Relaxed surfaces of Mo2O3 (R-3c)

Miller indices refer to the conventional cell with roughly a = 5.2 Å, c = 14.3 Å. A slab's termination, or an adsorbate's site, needn't be the most stable one. Unless it was free, the lattice is the bulk crystal's, which may come from another functional.

A (01-12) slab with CO added as an adsorbate (1 C, 16 Mo and 25 O atoms), relaxed in r2SCAN+U with the first 12 atoms held:
42
Lattice="5.293 5.8273 0 -5.293 5.8273 0 0 0 20.9021" pbc="T T F"
O -0.835 4.337 6.093
O -1.82 7.251 6.093
O 3.464 7.254 6.096
O -0.832 10.171 6.102
Mo -0.102 2.429 6.567
Mo -2.555 5.342 6.57
Mo 2.735 5.344 6.568
Mo -0.104 8.26 6.575
O 1.626 3.639 7.211
O -4.279 6.557 7.214
O 1.004 6.556 7.213
O 1.628 9.472 7.216
Mo 0.004 4.858 7.955
Mo -2.655 7.775 7.954
Mo 2.627 7.776 7.971
Mo 0.005 10.692 7.96
O -0.821 2.906 8.45
O -1.826 5.825 8.448
O 3.463 5.826 8.448
O -0.828 8.743 8.448
O 1.832 2.031 9.948
O -4.464 4.956 9.945
O 0.828 4.952 9.943
O 1.858 7.891 9.985
Mo 0.002 2.998 10.434
Mo -2.631 5.909 10.438
Mo 2.658 5.93 10.438
Mo 0.01 8.823 10.423
O -1.008 1.307 11.194
O -1.629 4.203 11.175
O 3.67 4.223 11.177
O -1.007 7.134 11.175
Mo 0.097 5.433 11.817
Mo -2.732 8.35 11.822
Mo 0.109 11.254 11.824
Mo 2.613 8.347 11.947
O 0.834 3.524 12.297
O -3.463 6.435 12.301
O 1.827 6.438 12.298
O 0.851 9.337 12.269
C -1.995 2.782 13.948
O -1.66 2.906 15.024

A (01-12) slab with CO added as an adsorbate (1 C, 16 Mo and 25 O atoms), relaxed in r2SCAN+U with the first 12 atoms held:
42
Lattice="5.293 5.8273 0 -5.293 5.8273 0 0 0 20.9021" pbc="T T F"
O -0.835 4.337 6.093
O -1.82 7.251 6.093
O 3.464 7.254 6.096
O -0.832 10.171 6.102
Mo -0.102 2.429 6.567
Mo -2.555 5.342 6.57
Mo 2.735 5.344 6.568
Mo -0.104 8.26 6.575
O 1.626 3.639 7.211
O -4.279 6.557 7.214
O 1.004 6.556 7.213
O 1.628 9.472 7.216
Mo 0.004 4.858 7.955
Mo -2.655 7.775 7.954
Mo 2.627 7.776 7.972
Mo 0.005 10.692 7.96
O -0.821 2.905 8.45
O -1.826 5.825 8.448
O 3.463 5.825 8.448
O -0.828 8.743 8.448
O 1.833 2.031 9.949
O -4.464 4.955 9.945
O 0.829 4.951 9.942
O 1.857 7.889 9.986
Mo 0.003 2.998 10.434
Mo -2.631 5.909 10.439
Mo 2.658 5.928 10.438
Mo 0.01 8.822 10.424
O -1.008 1.307 11.193
O -1.628 4.202 11.173
O 3.67 4.223 11.178
O -1.006 7.133 11.176
Mo 0.099 5.432 11.816
Mo -2.731 8.349 11.823
Mo 0.111 11.253 11.825
Mo 2.614 8.346 11.945
O 0.836 3.525 12.297
O -3.462 6.434 12.303
O 1.829 6.436 12.299
O 0.852 9.336 12.27
C -1.962 2.808 13.928
O -1.596 2.95 14.991

A (01-12) slab with H2O added as an adsorbate (2 H, 16 Mo and 25 O atoms), relaxed in r2SCAN+U with the first 12 atoms held:
43
Lattice="5.293 5.8273 0 -5.293 5.8273 0 0 0 20.9021" pbc="T T F"
O -0.835 4.337 6.093
O -1.82 7.251 6.093
O 3.464 7.254 6.096
O -0.832 10.171 6.102
Mo -0.102 2.429 6.567
Mo -2.555 5.342 6.57
Mo 2.735 5.344 6.568
Mo -0.104 8.26 6.575
O 1.626 3.639 7.211
O -4.279 6.557 7.214
O 1.004 6.556 7.213
O 1.628 9.472 7.216
Mo 0.001 4.857 7.955
Mo -2.662 7.774 7.966
Mo 2.633 7.775 7.958
Mo 0.009 10.693 7.963
O -0.828 2.906 8.442
O -1.83 5.823 8.449
O 3.465 5.826 8.448
O -0.82 8.743 8.457
O 0.835 4.949 9.931
O 1.819 2.027 9.952
O -4.467 4.95 9.962
O 1.821 7.867 9.956
Mo 0.016 2.994 10.429
Mo -2.631 5.921 10.445
Mo 2.653 5.914 10.432
Mo -0.01 8.83 10.426
O -1.018 1.317 11.184
O -1.625 4.21 11.191
O 3.686 4.239 11.158
O -0.973 7.109 11.156
Mo 0.122 5.399 11.82
Mo 2.553 8.337 11.829
Mo 0.103 11.29 11.827
Mo -2.65 8.339 11.875
O 0.86 3.502 12.276
O -3.442 6.422 12.322
O 1.827 6.436 12.311
O 0.782 9.324 12.358
H -0.434 8.865 13.27
O -1.368 8.717 13.667
H -1.308 8.011 14.316

A (01-12) slab with H2O added as an adsorbate (2 H, 16 Mo and 25 O atoms), relaxed in r2SCAN+U with the first 12 atoms held:
43
Lattice="5.293 5.8273 0 -5.293 5.8273 0 0 0 20.9021" pbc="T T F"
O -0.835 4.337 6.093
O -1.82 7.251 6.093
O 3.464 7.254 6.096
O -0.832 10.171 6.102
Mo -0.102 2.429 6.567
Mo -2.555 5.342 6.57
Mo 2.735 5.344 6.568
Mo -0.104 8.26 6.575
O 1.626 3.639 7.211
O -4.279 6.557 7.214
O 1.004 6.556 7.213
O 1.628 9.472 7.216
Mo -0.001 4.857 7.956
Mo -2.668 7.771 7.97
Mo 2.634 7.777 7.958
Mo 0.013 10.696 7.964
O -0.827 2.905 8.441
O -1.833 5.821 8.449
O 3.468 5.826 8.442
O -0.822 8.746 8.456
O 1.814 2.014 9.938
O 0.836 4.952 9.935
O -4.484 4.945 9.985
O 1.821 7.87 9.968
Mo 0.038 2.999 10.426
Mo 2.651 5.9 10.416
Mo -0.03 8.816 10.4
Mo -2.637 5.925 10.451
O 3.684 4.228 11.129
O -0.961 7.092 11.129
O -1.009 1.313 11.161
O -1.62 4.205 11.204
Mo 0.122 5.398 11.834
Mo 2.606 8.297 11.828
Mo 0.063 11.303 11.835
Mo -2.624 8.332 11.934
O 0.862 3.496 12.275
O -3.472 6.403 12.318
O 1.857 6.42 12.303
O 0.781 9.297 12.391
H 0.053 8.927 13.024
O -1.375 8.7 13.575
H -1.561 8.261 14.407

A (01-12) slab (16 Mo and 24 O atoms), relaxed in r2SCAN+U with the first 12 atoms held:
40
Lattice="5.293 5.8273 0 -5.293 5.8273 0 0 0 20.9021" pbc="T T F"
O -0.835 4.337 6.093
O -1.82 7.251 6.093
O 3.464 7.254 6.096
O -0.832 10.171 6.102
Mo -0.102 2.429 6.567
Mo -2.555 5.342 6.57
Mo 2.735 5.344 6.568
Mo -0.104 8.26 6.575
O 1.626 3.639 7.211
O -4.279 6.557 7.214
O 1.004 6.556 7.213
O 1.628 9.472 7.216
Mo 0.002 4.858 7.957
Mo -2.656 7.775 7.958
Mo 2.631 7.775 7.959
Mo 0.005 10.692 7.963
O -0.827 2.908 8.447
O -1.829 5.825 8.449
O 3.461 5.825 8.448
O -0.826 8.744 8.454
O 1.825 2.043 9.949
O 0.819 4.956 9.946
O -4.473 4.956 9.953
O 1.822 7.868 9.95
Mo -0.01 3.003 10.437
Mo -2.639 5.918 10.44
Mo 2.651 5.917 10.44
Mo -0.009 8.832 10.442
O -1.016 1.308 11.184
O -1.633 4.224 11.184
O 3.66 4.225 11.187
O -1.012 7.134 11.185
Mo 0.098 5.433 11.829
Mo -2.74 8.346 11.829
Mo 2.549 8.349 11.83
Mo 0.098 11.262 11.834
O 0.828 3.523 12.298
O -3.471 6.438 12.305
O 1.819 6.439 12.305
O 0.827 9.353 12.306
